Relaxed point defects in MgTe6Sn2Ca2Li2 (R-3m)

Each is one defect in a periodic cell, named by the atoms that it adds and removes. Nearby atoms may have rearranged, and its site needn't be the most stable one. Unless it was free, the lattice is the bulk crystal's, which may come from another functional.

One interstitial H atom (Ca14HLi14Mg7Sn14Te42, charge +1), loosely relaxed in r2SCAN:
92
Lattice="-8.9644 -7.7634 0 2.2411 -11.6451 0 -4.4822 -2.5878 21.9977" pbc="T T T"
Mg -0.026 -7.769 -0.001
H -3.558 -5.722 0.242
Te -6.742 -16.81 1.599
Te -4.496 -12.924 1.596
Te -0.014 -12.901 1.608
Te -6.746 -9.05 1.603
Te -2.282 -9.029 1.587
Te -4.546 -5.129 1.629
Te -0.042 -5.137 1.582
Sn -6.68 -14.216 3.52
Sn -8.99 -10.406 3.514
Sn -4.511 -10.324 3.503
Sn -0.003 -10.29 3.487
Sn -2.208 -6.488 3.538
Sn -2.202 -14.042 3.571
Sn -6.861 -6.571 3.572
Te -4.48 -15.512 5.365
Te -2.224 -11.651 5.373
Te -6.716 -11.639 5.371
Te -8.955 -7.756 5.365
Te -4.476 -7.762 5.37
Te 0.008 -7.754 5.375
Te -2.228 -3.87 5.374
Ca -6.716 -16.804 7.264
Ca -8.964 -12.921 7.265
Ca -4.492 -12.94 7.259
Ca -0.002 -12.934 7.273
Ca -6.717 -9.051 7.265
Ca -2.247 -9.047 7.263
Ca -4.496 -5.165 7.25
Te -8.967 -18.105 9.09
Te -6.731 -14.22 9.107
Te -2.246 -14.227 9.101
Te -8.966 -10.336 9.1
Te -4.481 -10.348 9.097
Te -6.723 -6.46 9.095
Te -2.247 -6.456 9.094
Li -8.969 -15.52 10.075
Li -4.489 -15.521 10.078
Li -6.723 -11.636 10.077
Li -2.241 -11.64 10.072
Li -8.965 -7.75 10.071
Li -4.484 -7.758 10.07
Li -2.242 -3.873 10.075
Li -8.978 -18.112 11.919
Li -6.74 -14.228 11.927
Li -2.259 -14.232 11.926
Li -8.976 -10.347 11.924
Li -4.494 -10.348 11.92
Li -6.738 -6.463 11.92
Li -2.255 -6.467 11.922
Te -8.98 -15.528 12.9
Te -4.5 -15.524 12.9
Te -6.735 -11.641 12.898
Te -2.253 -11.644 12.892
Te -8.978 -7.761 12.893
Te -4.498 -7.759 12.89
Te -2.254 -3.883 12.894
Ca -6.74 -16.817 14.737
Ca -8.986 -12.941 14.738
Ca -4.499 -12.932 14.736
Ca -11.221 -9.061 14.728
Ca -6.733 -9.051 14.735
Ca -2.264 -9.056 14.736
Ca -4.498 -5.176 14.733
Te -8.996 -18.117 16.616
Te -11.252 -14.239 16.642
Te -6.758 -14.218 16.637
Te -2.27 -14.228 16.622
Te -8.985 -10.343 16.611
Te -4.512 -10.349 16.627
Te -6.752 -6.458 16.623
Sn -11.185 -11.611 18.44
Sn -8.989 -15.589 18.46
Sn -4.485 -15.521 18.471
Sn -6.741 -11.686 18.454
Sn -2.276 -11.65 18.472
Sn -8.974 -7.758 18.485
Sn -4.467 -7.734 18.452
Te -11.224 -16.836 20.401
Te -6.701 -16.843 20.413
Te -8.964 -13.007 20.37
Te -4.49 -12.941 20.397
Te -11.186 -9.073 20.42
Te -6.758 -9.052 20.422
Te -4.433 -5.144 20.375
Mg -9.041 -10.554 21.907
Mg -6.589 -6.31 21.93
Mg -11.206 -21.954 21.975
Mg -8.996 -18.079 21.952
Mg -11.219 -14.261 21.989
Mg -6.728 -14.232 21.986

One interstitial H atom (Ca14HLi14Mg7Sn14Te42, charge -1), loosely relaxed in r2SCAN:
92
Lattice="-8.9644 -7.7634 0 2.2411 -11.6451 0 -4.4822 -2.5878 21.9977" pbc="T T T"
Mg -4.483 -15.527 0.028
Mg -2.22 -11.626 0.019
Mg -8.948 -7.768 0.001
Mg -4.479 -7.784 0.025
Mg -0.02 -7.762 0.026
Mg -2.244 -3.868 0.004
Te -6.743 -16.824 1.553
Te -4.481 -12.904 1.553
Te 0.056 -12.895 1.559
Te -6.723 -9.111 1.564
Te -2.244 -9.054 1.608
Te -4.468 -5.181 1.556
Te -0.049 -5.142 1.57
Sn -6.738 -14.222 3.434
Sn -2.218 -14.216 3.428
Sn -6.714 -6.499 3.44
Sn 0 -10.375 3.561
Sn -8.964 -10.349 3.576
Sn -4.494 -10.336 3.567
Sn -2.209 -6.458 3.562
Te -4.455 -15.529 4.992
Te -6.68 -11.718 5.406
Te -2.243 -11.696 5.396
Te 0.078 -7.772 5.393
Te -8.89 -7.725 5.398
Te -4.473 -7.733 5.398
Te -2.277 -3.879 5.397
Ca -2.224 -9.064 7.233
Ca -6.427 -16.667 7.335
Ca -4.466 -13.279 7.335
Ca -9.016 -12.943 7.256
Ca 0.048 -12.903 7.251
Ca -6.682 -9.111 7.255
Ca -4.754 -5.028 7.326
H -4.458 -15.535 7.931
Te -8.902 -18.053 9.069
Te -8.954 -10.358 9.101
Te -4.439 -10.446 9.067
Te -2.328 -6.468 9.073
Te -6.875 -14.156 9.206
Te -2.071 -14.153 9.203
Te -6.714 -6.661 9.21
Li -4.47 -15.545 9.781
Li -9.057 -15.51 10.078
Li -6.714 -11.604 10.082
Li -2.161 -11.589 10.073
Li -4.454 -7.873 10.076
Li -9.003 -7.797 10.088
Li -2.186 -3.925 10.088
Li -8.958 -18.101 11.904
Li -6.74 -14.241 11.943
Li -2.245 -14.235 11.941
Li -8.973 -10.36 11.925
Li -4.479 -10.384 11.902
Li -6.726 -6.489 11.945
Li -2.277 -6.476 11.906
Te -8.992 -15.53 12.91
Te -4.491 -15.537 12.864
Te -6.731 -11.642 12.909
Te -2.236 -11.641 12.905
Te -8.986 -7.777 12.91
Te -4.484 -7.794 12.911
Te -2.242 -3.898 12.912
Ca -6.731 -16.82 14.735
Ca -4.491 -12.957 14.735
Ca -4.505 -5.184 14.737
Ca -8.98 -12.945 14.754
Ca -11.222 -9.062 14.753
Ca -6.733 -9.064 14.753
Ca -2.256 -9.065 14.76
Te -8.986 -18.112 16.623
Te -11.236 -14.232 16.619
Te -6.754 -14.239 16.604
Te -2.27 -14.239 16.615
Te -4.501 -10.364 16.613
Te -8.991 -10.345 16.613
Te -6.752 -6.47 16.611
Sn -8.977 -15.524 18.491
Sn -4.5 -15.526 18.491
Sn -11.205 -11.647 18.494
Sn -6.726 -11.648 18.494
Sn -2.25 -11.65 18.49
Sn -8.971 -7.765 18.494
Sn -4.49 -7.775 18.491
Te -11.208 -16.831 20.394
Te -6.716 -16.83 20.395
Te -8.947 -12.943 20.38
Te -4.481 -12.948 20.378
Te -11.199 -9.074 20.397
Te -6.719 -9.086 20.384
Te -4.484 -5.192 20.367
Mg -11.218 -14.234 21.995

One interstitial H atom (Ca14HLi14Mg7Sn14Te42, atomic moments summing to 0.5 μB), loosely relaxed in r2SCAN:
92
Lattice="-8.9644 -7.7634 0 2.2411 -11.6451 0 -4.4822 -2.5878 21.9977" pbc="T T T"
H -4.463 -6.526 0.798
Te -6.731 -16.789 1.598
Te -4.48 -12.896 1.601
Te 0.002 -12.894 1.603
Te -6.748 -9.065 1.598
Te -2.227 -9.06 1.585
Te -0.01 -5.155 1.592
Te -4.477 -4.898 1.723
Sn -6.711 -14.207 3.507
Sn -2.228 -14.091 3.527
Sn -8.953 -10.352 3.488
Sn -4.475 -10.306 3.502
Sn -0.004 -10.315 3.484
Sn -6.742 -6.447 3.532
Sn -2.225 -6.438 3.518
Te -4.462 -15.499 5.373
Te -6.693 -11.62 5.376
Te -2.218 -11.537 5.442
Te -8.929 -7.738 5.372
Te -4.461 -7.726 5.375
Te 0.025 -7.723 5.375
Te -2.222 -3.856 5.376
Ca -6.707 -16.789 7.242
Ca -8.948 -12.9 7.244
Ca 0.018 -12.903 7.249
Ca -6.704 -9.029 7.245
Ca -4.467 -5.14 7.243
Ca -4.466 -12.903 7.25
Ca -2.224 -8.983 7.275
Te -8.948 -18.08 9.101
Te -6.712 -14.202 9.098
Te -2.23 -14.202 9.098
Te -8.952 -10.317 9.098
Te -4.472 -10.318 9.106
Te -6.711 -6.44 9.093
Te -2.228 -6.421 9.112
Li -8.949 -15.496 10.069
Li -4.472 -15.501 10.065
Li -6.711 -11.618 10.066
Li -2.228 -11.615 10.061
Li -8.949 -7.733 10.063
Li -4.472 -7.733 10.066
Li -2.228 -3.843 10.067
Li -8.967 -18.1 11.917
Li -6.728 -14.217 11.918
Li -2.248 -14.219 11.916
Li -8.966 -10.337 11.914
Li -4.489 -10.335 11.917
Li -6.729 -6.452 11.913
Li -2.245 -6.457 11.922
Te -8.969 -15.519 12.886
Te -4.488 -15.517 12.884
Te -6.73 -11.634 12.884
Te -2.248 -11.635 12.882
Te -8.969 -7.755 12.879
Te -4.492 -7.75 12.881
Te -2.247 -3.875 12.879
Ca -6.733 -16.82 14.73
Ca -8.976 -12.933 14.735
Ca -4.494 -12.929 14.732
Ca -11.216 -9.064 14.72
Ca -2.259 -9.05 14.732
Ca -6.737 -9.048 14.734
Ca -4.493 -5.174 14.736
Te -8.989 -18.135 16.583
Te -11.221 -14.226 16.593
Te -6.743 -14.229 16.596
Te -2.259 -14.231 16.601
Te -8.987 -10.345 16.604
Te -4.518 -10.342 16.599
Te -6.752 -6.462 16.61
Sn -8.988 -15.616 18.407
Sn -11.229 -11.669 18.44
Sn -6.705 -11.652 18.442
Sn -4.498 -15.533 18.477
Sn -2.224 -11.677 18.514
Sn -8.964 -7.78 18.501
Sn -4.539 -7.79 18.508
Te -8.964 -13.076 20.31
Te -11.204 -16.834 20.392
Te -6.718 -16.824 20.376
Te -4.478 -12.944 20.385
Te -11.217 -9.046 20.396
Te -6.709 -9.049 20.386
Te -4.485 -5.171 20.394
Mg -9.005 -10.713 21.798
Mg -11.2 -21.974 21.99
Mg -8.978 -18.083 21.981
Mg -11.223 -14.24 21.993
Mg -6.712 -14.243 21.99
Mg -4.486 -10.358 21.987
Mg -6.714 -6.442 21.977
